Relaxed surfaces of YN3Zr2 (P-3m1)

Miller indices refer to the conventional cell with roughly a = 3.3 Å, c = 24.2 Å. A slab's termination, or an adsorbate's site, needn't be the most stable one. Unless it was free, the lattice is the bulk crystal's, which may come from another functional.

A (01-16) slab (45 N, 15 Y and 30 Zr atoms), relaxed in PBEsol:
90
Lattice="3.2846 0 0 0 29.5496 0 0 0 24.9573" pbc="T T F"
N 0 0.097 7.639
N 0 26.098 7.643
Y 1.642 27.876 7.61
Y 1.642 1.806 7.69
Y 1.642 24.405 7.67
N 0 3.698 7.787
N 0 19.49 7.822
N 0 22.639 7.8
N 0 13.154 7.941
N 0 16.331 7.893
Zr 1.642 5.223 8.012
N 0 6.827 7.964
N 0 9.999 7.988
Zr 1.642 17.917 8.031
Zr 1.642 21.076 7.975
Zr 1.642 11.582 8.138
Zr 1.642 14.743 8.09
Zr 1.642 8.42 8.152
N 1.642 27.822 9.934
Y 0 0.001 10.01
N 1.642 1.743 9.997
N 1.642 24.346 10.033
Y 0 26.127 9.991
N 1.642 5.199 10.123
N 1.642 21.179 10.115
Zr 0 22.78 10.08
Y 0 3.408 10.158
N 1.642 14.778 10.248
Zr 0 16.36 10.225
N 1.642 17.967 10.181
Zr 0 19.576 10.158
Zr 0 6.809 10.292
N 1.642 8.389 10.299
Zr 0 9.992 10.33
N 1.642 11.59 10.296
Zr 0 13.19 10.277
N 0 22.836 12.343
N 0 19.615 12.424
Zr 1.642 21.215 12.373
Zr 1.642 24.436 12.39
N 0 26.011 12.381
Y 1.642 27.775 12.391
N 0 29.474 12.42
Y 1.642 1.643 12.479
N 0 3.362 12.537
N 0 13.22 12.533
Zr 1.642 14.817 12.506
N 0 16.418 12.479
Zr 1.642 18.019 12.451
Y 1.642 5.061 12.566
N 0 6.825 12.577
Zr 1.642 8.4 12.568
N 0 10 12.614
Zr 1.642 11.62 12.584
Zr 0 22.844 14.627
Zr 0 16.475 14.732
N 1.642 18.057 14.71
Zr 0 19.645 14.68
N 1.642 21.246 14.661
N 1.642 24.447 14.658
Zr 0 26.026 14.666
N 1.642 11.657 14.842
Zr 0 13.26 14.799
N 1.642 14.869 14.776
N 1.642 27.637 14.834
Y 0 29.428 14.799
Y 0 3.285 14.947
N 1.642 8.489 14.924
Zr 0 10.056 14.877
N 1.642 1.543 14.96
N 1.642 5.014 15.023
Y 0 6.708 14.966
Zr 1.642 21.253 16.819
Zr 1.642 24.415 16.805
Zr 1.642 14.919 16.926
Zr 1.642 18.093 16.867
Zr 1.642 27.613 16.945
Zr 1.642 11.76 16.983
N 0 19.682 17.016
N 0 22.836 16.97
N 0 26.008 16.993
N 0 13.346 17.136
N 0 16.505 17.064
N 0 10.197 17.157
N 0 29.137 17.17
Y 1.642 1.48 17.268
N 0 3.189 17.318
Y 1.642 4.96 17.348
N 0 6.737 17.315
Y 1.642 8.431 17.287
